Relaxed surfaces of Hf5TaGe4 (P4/m)

Miller indices refer to the conventional cell with roughly a = 7.0 Å, c = 3.6 Å. A slab's termination, or an adsorbate's site, needn't be the most stable one. Unless it was free, the lattice is the bulk crystal's, which may come from another functional.

A (100) slab (16 Ge, 20 Hf and 4 Ta atoms), relaxed in r2SCAN:
40
Lattice="3.7178 0 0 0 14.0277 0 0 0 29.0277" pbc="T T F"
Hf 0 13.942 7.6
Ge 0 2.526 8.303
Ge 0 9.723 8.409
Hf 1.859 11.648 8.758
Hf 1.859 4.385 8.968
Hf 1.859 1.17 9.848
Hf 1.859 8.335 9.789
Ge 0 6.079 9.933
Ge 0 13.077 10.109
Ta 0 3.464 11.029
Ta 0 10.524 11.059
Ge 0 0.885 11.948
Ge 0 7.91 11.851
Hf 1.859 5.783 12.123
Hf 1.859 12.769 12.189
Hf 1.859 9.339 13.249
Hf 1.859 2.321 13.29
Ge 0 4.425 13.583
Ge 0 11.442 13.628
Hf 0 7.008 14.465
Hf 0 0.006 14.562
Ge 0 2.589 15.445
Ge 0 9.599 15.4
Hf 1.859 4.693 15.738
Hf 1.859 11.703 15.779
Hf 1.859 8.273 16.839
Hf 1.859 1.23 16.905
Ge 0 6.129 17.08
Ge 0 13.131 17.177
Ta 0 3.55 17.999
Ta 0 10.518 17.968
Ge 0 7.965 18.919
Ge 0 0.935 19.095
Hf 1.859 5.844 19.18
Hf 1.859 12.706 19.239
Hf 1.859 2.629 20.06
Hf 1.859 9.394 20.27
Ge 0 11.318 20.619
Ge 0 4.488 20.724
Hf 0 7.099 21.428

A (100) slab (8 Ge, 10 Hf and 2 Ta atoms), relaxed in r2SCAN with the first 7 atoms held:
20
Lattice="3.7178 0 0 0 7.0139 0 0 0 28.112" pbc="T T F"
Ge 0 0.916 11.92
Hf 1.859 5.776 12.178
Hf 1.859 2.336 13.276
Ge 0 4.42 13.598
Hf 0 0 14.514
Ge 0 2.594 15.43
Hf 1.859 4.678 15.752
Hf 0 7.003 7.594
Ge 0 2.625 8.319
Hf 1.859 4.633 8.744
Hf 1.859 1.241 9.821
Ge 0 6.077 10.082
Ta 0 3.502 11.01
Hf 1.859 1.234 16.877
Ge 0 6.121 17.129
Ta 0 3.524 17.967
Ge 0 0.93 19.053
Hf 1.859 5.756 19.203
Hf 1.859 2.595 20.073
Ge 0 4.41 20.631

A (121) slab (40 Ge, 50 Hf and 10 Ta atoms), relaxed in r2SCAN:
100
Lattice="10.2217 0 0 4.8127 14.9268 0 0 0 26.9871" pbc="T T F"
Hf 5.232 14.766 7.762
Ge 4.549 0.651 8.266
Ge 10.827 4.388 8.253
Ge 12.071 8.119 8.279
Ge 8.145 11.845 8.301
Hf 7.214 1.078 8.525
Hf 4.536 8.58 8.515
Ge 13.194 13.349 8.531
Ge 5.658 5.891 8.654
Hf 2.257 2.098 8.756
Ge 9.654 2.171 8.812
Hf 7.94 4.356 8.848
Hf 9.805 9.581 8.773
Ta 5.251 3.224 8.909
Ge 6.973 9.693 8.889
Ta 12.732 10.685 8.923
Hf 5.27 11.875 8.885
Hf 2.91 5.587 9.155
Hf 10.448 13.046 9.169
Hf 7.465 14.06 9.725
Hf 10.323 6.548 9.833
Hf 7.265 7.605 10.586
Hf 9.986 0.152 10.699
Ge 3.342 3.51 10.822
Ge 4.522 7.174 10.827
Ge 10.873 10.976 10.845
Ge 12.042 14.646 10.844
Hf 4.92 1.159 11.047
Ta 7.823 2.417 11.089
Hf 10.72 3.598 11.128
Hf 12.447 8.628 11.058
Ta 5.128 9.881 11.098
Hf 8.038 11.093 11.155
Ge 8.481 5.11 11.329
Ge 2.104 1.297 11.413
Ge 9.599 8.75 11.387
Ge 5.781 12.574 11.39
Hf 5.679 4.722 11.453
Hf 13.207 12.196 11.457
Hf 2.713 5.707 12.325
Hf 10.256 13.161 12.368
Hf 9.978 6.737 13.129
Hf 7.284 14.196 13.146
Ge 6.02 2.639 13.162
Ge 7.198 6.377 13.201
Ge 3.325 10.107 13.169
Ge 4.499 13.831 13.25
Hf 7.626 0.351 13.441
Hf 4.923 7.82 13.414
Ta 10.52 1.552 13.494
Hf 3.192 2.752 13.547
Ta 7.815 9.015 13.494
Hf 10.708 10.211 13.573
Ge 11.131 4.199 13.737
Ge 4.798 0.464 13.825
Hf 8.347 3.834 13.841
Ge 12.305 7.923 13.818
Ge 8.433 11.654 13.786
Hf 5.653 11.293 13.858
Hf 5.374 4.869 14.619
Hf 12.917 12.324 14.662
Hf 2.423 5.834 15.53
Hf 9.952 13.309 15.534
Ge 8.714 1.807 15.574
Ge 9.85 5.456 15.597
Ge 6.032 9.28 15.6
Ge 7.15 12.92 15.658
Hf 7.593 6.937 15.832
Ta 2.995 0.686 15.898
Hf 5.898 1.945 15.94
Ta 10.502 8.149 15.889
Hf 3.184 9.402 15.93
Hf 4.911 14.432 15.859
Ge 3.589 3.384 16.143
Ge 4.758 7.054 16.142
Ge 11.109 10.856 16.16
Ge 12.289 14.52 16.165
Hf 11.054 2.951 16.288
Hf 8.365 10.425 16.401
Hf 5.308 11.483 17.154
Hf 8.166 3.97 17.262
Hf 5.183 4.984 17.818
Hf 12.72 12.443 17.832
Hf 10.361 6.155 18.102
Ta 2.899 7.345 18.064
Ge 8.658 8.337 18.098
Hf 7.691 13.674 18.139
Ta 10.379 14.806 18.078
Ge 1.164 0.933 18.175
Hf 8.561 1.005 18.231
Hf 5.826 8.449 18.214
Ge 9.973 12.139 18.333
Hf 3.604 2.026 18.462
Ge 2.437 4.681 18.456
Hf 11.095 9.451 18.473
Ge 6.269 2.452 18.721
Ge 7.486 6.185 18.686
Ge 3.56 9.911 18.708
Ge 4.804 13.643 18.734
Hf 10.399 3.264 19.225

A (110) slab (12 Ge, 15 Hf and 3 Ta atoms), relaxed in r2SCAN:
30
Lattice="3.7178 0 0 0 9.9191 0 0 0 29.8748" pbc="T T F"
Ge 0 1.238 7.54
Hf 1.859 9.261 7.826
Ge 0 7.465 8.699
Hf 1.859 2.347 9.197
Hf 0 4.98 9.865
Ta 0 0.002 10.078
Hf 1.859 7.481 10.755
Ge 0 2.514 11.137
Hf 1.859 0.785 12.425
Ge 0 6.126 12.419
Hf 1.859 4.187 12.474
Ge 0 8.711 12.49
Ge 0 2.499 13.746
Hf 1.859 7.352 14.165
Hf 0 0 14.937
Ta 0 4.96 14.937
Hf 1.859 2.567 15.71
Ge 0 7.42 16.129
Ge 0 1.208 17.385
Hf 1.859 5.732 17.401
Hf 1.859 9.135 17.45
Ge 0 3.794 17.456
Ge 0 7.406 18.738
Hf 1.859 2.438 19.12
Ta 0 9.917 19.796
Hf 0 4.939 20.01
Hf 1.859 7.572 20.678
Ge 0 2.454 21.176
Hf 1.859 0.658 22.049
Ge 0 8.681 22.335

A (211) slab (40 Ge, 50 Hf and 10 Ta atoms), relaxed in r2SCAN:
100
Lattice="10.2217 0 0 -4.8127 14.9268 0 0 0 26.9871" pbc="T T F"
Ta 3.504 12.634 7.997
Ge 0.906 0.605 8.278
Ge 4.812 4.447 8.31
Ge 3.605 8.012 8.266
Ge -2.702 11.89 8.281
Hf 7.55 4.059 8.47
Hf 0.037 11.545 8.465
Ge 1.181 14.043 8.582
Ge -1.562 6.586 8.661
Hf 5.212 10.429 8.738
Hf 5.502 1.815 8.787
Hf 2.505 3.011 8.787
Hf 0.83 7.934 8.838
Hf -1.957 9.267 8.808
Ge 2.408 10.283 8.817
Hf 8.344 0.488 8.853
Ge -0.275 2.774 8.878
Hf -1.679 14.34 9.249
Hf 5.854 6.867 9.254
Ta 5.594 13.338 9.745
Ta 3.092 5.944 9.927
Hf 0.082 4.94 10.505
Hf 2.766 12.372 10.665
Ge 3.672 1.538 10.799
Ge 6.371 8.989 10.801
Ge 7.51 5.322 10.854
Ge -0.019 12.785 10.85
Hf 0.867 1.303 11.102
Hf 8.12 2.613 11.066
Hf 5.175 3.946 11.077
Hf 3.557 8.778 11.096
Hf 0.576 10.064 11.051
Hf -2.352 11.407 11.066
Ge 2.373 3.73 11.4
Ge 1.249 7.394 11.371
Ge 5.1 11.174 11.412
Ge 3.954 14.857 11.397
Hf 5.934 0.282 11.544
Hf -1.584 7.74 11.527
Ta 5.693 6.789 12.313
Ta -1.808 14.264 12.327
Hf 2.79 5.806 13.076
Hf 5.515 13.269 13.073
Ge 6.337 2.404 13.167
Ge -0.026 6.131 13.225
Ge -1.193 9.864 13.166
Ge 2.68 13.61 13.259
Hf 3.548 2.196 13.529
Hf 0.596 3.488 13.494
Hf 7.866 4.78 13.458
Hf 6.249 9.661 13.519
Hf 3.301 10.951 13.494
Hf 0.352 12.241 13.468
Ge 3.921 8.293 13.728
Ge 1.219 0.845 13.762
Ge 5.077 4.572 13.82
Ge -2.428 12.039 13.821
Hf 8.624 1.17 13.911
Hf 1.087 8.633 13.914
Ta 5.721 0.187 14.674
Ta -1.813 7.639 14.66
Hf 5.48 6.694 15.443
Hf -2.037 14.163 15.461
Ge 9.041 3.246 15.587
Ge 2.648 7.046 15.59
Ge 1.502 10.728 15.575
Ge 5.353 14.508 15.616
Hf 6.239 3.03 15.91
Hf 3.294 4.362 15.921
Hf 0.326 5.673 15.885
Hf -1.268 10.496 15.922
Hf 6.026 11.839 15.936
Hf 3.044 13.124 15.892
Ge 3.904 1.654 16.134
Ge 6.621 9.118 16.137
Ge 7.743 5.438 16.188
Ge 0.23 12.914 16.186
Hf 3.836 9.53 16.322
Hf 1.11 2.036 16.482
Ta 8.322 1.032 17.06
Ta 1.008 8.564 17.243
Hf 5.56 0.109 17.733
Hf -1.941 7.563 17.738
Ge 1.468 4.202 18.109
Hf 3.07 6.487 18.134
Hf -4.451 13.969 18.149
Hf 8.909 3.965 18.2
Hf 5.912 5.161 18.2
Hf 1.389 11.474 18.25
Ge 4.193 11.619 18.17
Hf -1.663 12.636 18.179
Ge 2.754 0.39 18.326
Ge 5.42 7.86 18.405
Hf 3.865 2.917 18.517
Hf 6.564 10.358 18.522
Ge 6.603 2.529 18.677
Ge 0.287 6.371 18.709
Ge -0.918 10.012 18.706
Ge 2.996 13.891 18.721
Ta 3.097 9.269 18.99

A (210) slab (32 Ge, 40 Hf and 8 Ta atoms), relaxed in r2SCAN:
80
Lattice="3.7178 0 0 0 31.367 0 0 0 27.6128" pbc="T T F"
Hf 1.859 0.75 7.73
Hf 1.859 27.567 7.652
Ta 0 29.847 7.766
Hf 1.859 23.533 8.406
Hf 1.859 7.785 8.484
Ge 0 25.511 8.507
Ge 0 9.684 8.607
Ge 0 21.559 8.578
Ge 0 5.811 8.748
Hf 0 3.079 9.077
Hf 0 18.82 9.08
Ge 0 16.099 9.236
Ge 0 12.133 9.391
Ge 0 0.42 9.605
Ge 0 27.928 9.627
Hf 1.859 14.041 10.004
Hf 1.859 29.777 10.249
Hf 1.859 20.944 10.535
Hf 1.859 10.384 10.616
Ta 0 23.565 10.646
Hf 1.859 5.239 10.717
Hf 1.859 26.118 10.685
Ta 0 7.783 10.776
Hf 1.859 17.3 11.147
Hf 1.859 1.608 11.35
Ge 0 15.292 11.738
Ge 0 19.149 11.747
Ge 0 3.461 11.881
Ge 0 30.983 12.04
Hf 0 12.542 12.163
Hf 0 28.235 12.342
Ge 0 9.815 12.547
Ge 0 21.615 12.548
Ge 0 25.527 12.588
Ge 0 5.888 12.736
Hf 1.859 23.494 13.168
Hf 1.859 7.793 13.273
Hf 1.859 14.755 13.671
Ta 0 17.228 13.7
Hf 1.859 19.795 13.723
Ta 0 1.592 13.913
Hf 1.859 4.065 13.942
Hf 1.859 30.392 13.89
Hf 1.859 11.027 14.34
Hf 1.859 26.694 14.445
Ge 0 12.932 14.877
Ge 0 24.661 15.025
Ge 0 9.005 15.066
Ge 0 28.572 15.065
Hf 0 21.952 15.27
Hf 0 6.278 15.449
Ge 0 19.204 15.573
Ge 0 15.359 15.732
Ge 0 3.528 15.874
Ge 0 31.038 15.866
Hf 1.859 17.212 16.262
Hf 1.859 1.52 16.466
Ta 0 11.037 16.836
Hf 1.859 13.581 16.896
Hf 1.859 24.069 16.928
Hf 1.859 8.436 16.996
Ta 0 26.622 16.967
Hf 1.859 29.243 17.078
Hf 1.859 20.41 17.363
Hf 1.859 4.779 17.609
Ge 0 18.401 18.007
Ge 0 22.259 17.986
Ge 0 6.687 18.222
Ge 0 2.721 18.377
Hf 0 0 18.533
Hf 0 15.741 18.536
Ge 0 13.01 18.864
Ge 0 9.137 19.006
Ge 0 28.628 19.034
Hf 1.859 11.035 19.129
Ge 0 24.676 19.106
Hf 1.859 26.654 19.207
Ta 0 20.341 19.846
Hf 1.859 18.071 19.883
Hf 1.859 22.62 19.96

A (201) slab (20 Ge, 25 Hf and 5 Ta atoms), relaxed in r2SCAN:
50
Lattice="7.0139 0 0 0 10.2217 0 0 0 26.5366" pbc="T T F"
Ge 1.058 0.955 7.361
Ge 2.559 6.083 7.374
Hf 2.412 3.191 7.929
Hf 1.296 8.396 7.893
Hf 0.065 5.626 8.318
Ta 3.484 0.545 8.472
Hf 5.749 2.468 8.605
Hf 4.668 7.633 8.621
Ge 6.065 9.957 8.614
Ge 4.472 4.856 8.67
Ge 0.904 3.681 10.043
Ge 2.608 8.784 10.122
Hf 1.193 0.866 10.292
Hf 2.382 5.922 10.345
Ta 3.521 2.987 10.679
Hf 7.004 8.099 10.659
Hf 4.726 0.096 11.11
Hf 5.751 5.171 11.136
Ge 6.103 2.401 11.372
Ge 4.434 7.503 11.401
Ge 2.597 1.222 12.589
Ge 0.909 6.334 12.592
Hf 1.228 3.546 12.844
Hf 2.346 8.599 12.927
Hf 0 0.596 13.268
Ta 3.507 5.707 13.268
Hf 4.668 2.815 13.609
Hf 5.786 7.868 13.693
Ge 6.105 5.08 13.944
Ge 4.417 10.193 13.948
Ge 2.58 3.911 15.135
Ge 0.911 9.013 15.165
Hf 2.288 1.097 15.427
Hf 1.263 6.243 15.4
Hf 0.01 3.315 15.877
Ta 3.493 8.427 15.857
Hf 5.82 0.326 16.245
Hf 4.632 5.492 16.192
Ge 4.406 2.63 16.415
Ge 6.11 7.733 16.493
Ge 0.949 1.457 17.923
Hf 2.346 3.781 17.915
Ge 2.541 6.558 17.866
Hf 1.264 8.946 17.931
Ta 3.53 0.648 18.065
Hf 6.949 5.788 18.219
Hf 5.718 3.018 18.644
Hf 4.602 8.223 18.607
Ge 5.956 0.237 19.175
Ge 4.455 5.332 19.162

A (310) slab (20 Ge, 25 Hf and 5 Ta atoms), relaxed in r2SCAN:
50
Lattice="3.7178 0 0 0 22.1798 0 0 0 24.9367" pbc="T T F"
Ge 0 17.596 7.533
Hf 1.859 11.092 7.727
Ge 0 4.928 7.926
Ge 0 21.617 7.891
Hf 1.859 6.931 7.987
Hf 0 2.167 8.089
Ta 0 13.32 8.181
Ge 0 8.899 8.307
Hf 1.859 19.459 8.364
Hf 1.859 15.796 8.451
Ge 0 11.153 9.744
Hf 1.859 4.079 9.809
Hf 1.859 0.399 9.924
Ta 0 6.653 10.197
Ge 0 14.992 10.285
Hf 0 17.728 10.299
Ge 0 20.515 10.256
Hf 1.859 9.207 10.531
Hf 1.859 12.915 10.629
Ge 0 2.145 10.788
Ge 0 4.471 11.894
Hf 1.859 19.674 12.069
Ge 0 8.358 12.333
Hf 1.859 15.906 12.255
Ta 0 0 12.468
Hf 0 11.09 12.468
Ge 0 13.822 12.604
Hf 1.859 6.274 12.681
Hf 1.859 2.506 12.868
Ge 0 17.709 13.043
Ge 0 20.035 14.149
Hf 1.859 9.264 14.308
Hf 1.859 12.972 14.406
Hf 0 4.452 14.638
Ge 0 1.665 14.68
Ge 0 7.188 14.651
Ta 0 15.527 14.739
Hf 1.859 21.781 15.013
Hf 1.859 18.1 15.127
Ge 0 11.027 15.193
Hf 1.859 6.384 16.486
Hf 1.859 2.721 16.573
Ge 0 13.281 16.63
Ta 0 8.86 16.756
Hf 0 20.013 16.848
Hf 1.859 15.248 16.949
Ge 0 0.563 17.045
Ge 0 17.252 17.01
Hf 1.859 11.088 17.209
Ge 0 4.584 17.404

A (111) slab (32 Ge, 40 Hf and 8 Ta atoms), relaxed in r2SCAN:
80
Lattice="9.9191 0 0 0 12.3967 0 0 0 26.9015" pbc="T T F"
Ge 3.748 6.481 7.513
Ge 1.274 6.56 7.497
Hf 2.482 8.924 8.122
Ge 2.464 11.713 8.136
Hf 7.258 2.904 8.166
Ge 7.419 5.563 8.183
Hf 4.211 1.42 9.042
Hf 9.885 4.594 8.984
Hf 5.703 7.523 9.042
Hf 9.202 7.604 8.99
Hf 0.716 1.221 9.136
Ta 5 4.589 9.118
Hf 4.935 10.844 9.085
Ge 7.492 9.807 9.232
Ta 0.108 10.773 9.182
Ge 2.473 3.514 9.372
Hf 7.558 0.077 9.98
Hf 2.563 6.192 10.08
Ge 8.749 2.563 10.474
Ge 1.204 8.7 10.528
Ge 3.804 8.727 10.496
Ge 6.136 2.518 10.553
Hf 7.398 5.007 10.969
Hf 2.442 11.217 10.958
Ge 2.477 1.529 11.237
Ge 7.44 7.723 11.216
Hf 4.962 0.475 11.931
Ta 9.914 0.504 11.948
Hf 9.117 9.849 11.909
Hf 0.783 3.582 12.005
Hf 4.143 3.642 11.96
Hf 0.004 6.719 11.994
Ta 4.955 6.695 11.959
Hf 5.749 9.783 11.982
Ge 7.444 11.955 12.639
Ge 2.474 5.742 12.702
Hf 7.499 2.237 12.996
Hf 2.551 8.434 13.017
Ge 1.185 10.896 13.442
Ge 6.139 4.701 13.451
Ge 8.734 4.714 13.46
Ge 3.78 10.909 13.45
Hf 2.421 0.977 13.906
Hf 7.369 7.176 13.884
Ge 7.446 9.868 14.199
Ge 2.475 3.655 14.263
Hf 4.17 5.827 14.919
Ta 4.964 8.915 14.943
Hf 9.915 8.891 14.908
Hf 5.776 11.968 14.942
Hf 9.136 12.028 14.896
Ta 0.005 2.71 14.954
Hf 4.957 2.738 14.971
Hf 0.802 5.761 14.993
Ge 7.442 1.685 15.664
Ge 2.479 7.887 15.685
Hf 7.477 4.393 15.944
Hf 2.521 10.603 15.932
Ge 3.783 0.695 16.348
Ge 1.17 0.651 16.427
Ge 6.115 6.883 16.406
Ge 8.715 6.91 16.373
Hf 7.356 9.418 16.822
Hf 2.361 3.136 16.922
Ge 7.446 12.096 17.53
Ta 9.811 4.837 17.72
Ge 2.428 5.803 17.67
Hf 9.203 1.992 17.765
Hf 4.984 4.766 17.816
Ta 4.919 11.021 17.783
Hf 5.708 1.793 17.859
Hf 0.717 8.006 17.912
Hf 4.216 8.087 17.859
Hf 0.034 11.016 17.917
Hf 2.661 0.309 18.736
Ge 2.5 10.047 18.719
Ge 7.455 3.897 18.766
Hf 7.437 6.686 18.779
Ge 6.171 9.129 19.389
Ge 8.646 9.05 19.404

A (130) slab (20 Ge, 25 Hf and 5 Ta atoms), relaxed in r2SCAN:
50
Lattice="3.7178 0 0 0 22.1798 0 0 0 24.9299" pbc="T T F"
Ge 0 17.814 7.538
Hf 1.859 2.428 7.756
Hf 1.859 6.45 7.83
Ge 0 8.461 7.846
Ge 0 13.799 7.866
Hf 0 22.152 7.999
Ge 0 4.493 8.34
Ta 0 11.155 8.261
Hf 1.859 16.015 8.399
Hf 1.859 19.475 8.554
Ge 0 2.114 9.743
Hf 1.859 9.279 9.745
Hf 1.859 12.843 9.849
Hf 0 6.664 10.172
Ge 0 14.969 10.22
Ge 0 20.507 10.222
Ta 0 17.747 10.3
Hf 1.859 4.037 10.576
Hf 1.859 0.409 10.69
Ge 0 11.138 10.847
Ge 0 8.818 11.906
Hf 1.859 15.926 11.977
Hf 1.859 19.543 12.122
Ge 0 4.954 12.346
Ta 0 2.218 12.465
Hf 0 13.308 12.465
Ge 0 21.662 12.584
Hf 1.859 7.072 12.807
Hf 1.859 10.69 12.953
Ge 0 17.798 13.024
Ge 0 15.478 14.083
Hf 1.859 4.027 14.24
Hf 1.859 0.399 14.354
Ta 0 8.869 14.63
Ge 0 6.108 14.708
Ge 0 11.647 14.71
Hf 0 19.951 14.758
Hf 1.859 13.773 15.081
Ge 0 2.322 15.187
Hf 1.859 17.337 15.185
Hf 1.859 7.141 16.376
Hf 1.859 10.6 16.531
Ge 0 22.123 16.59
Ta 0 15.461 16.669
Hf 0 4.463 16.931
Ge 0 12.817 17.064
Ge 0 18.155 17.084
Hf 1.859 20.166 17.1
Hf 1.859 2.008 17.174
Ge 0 8.802 17.392
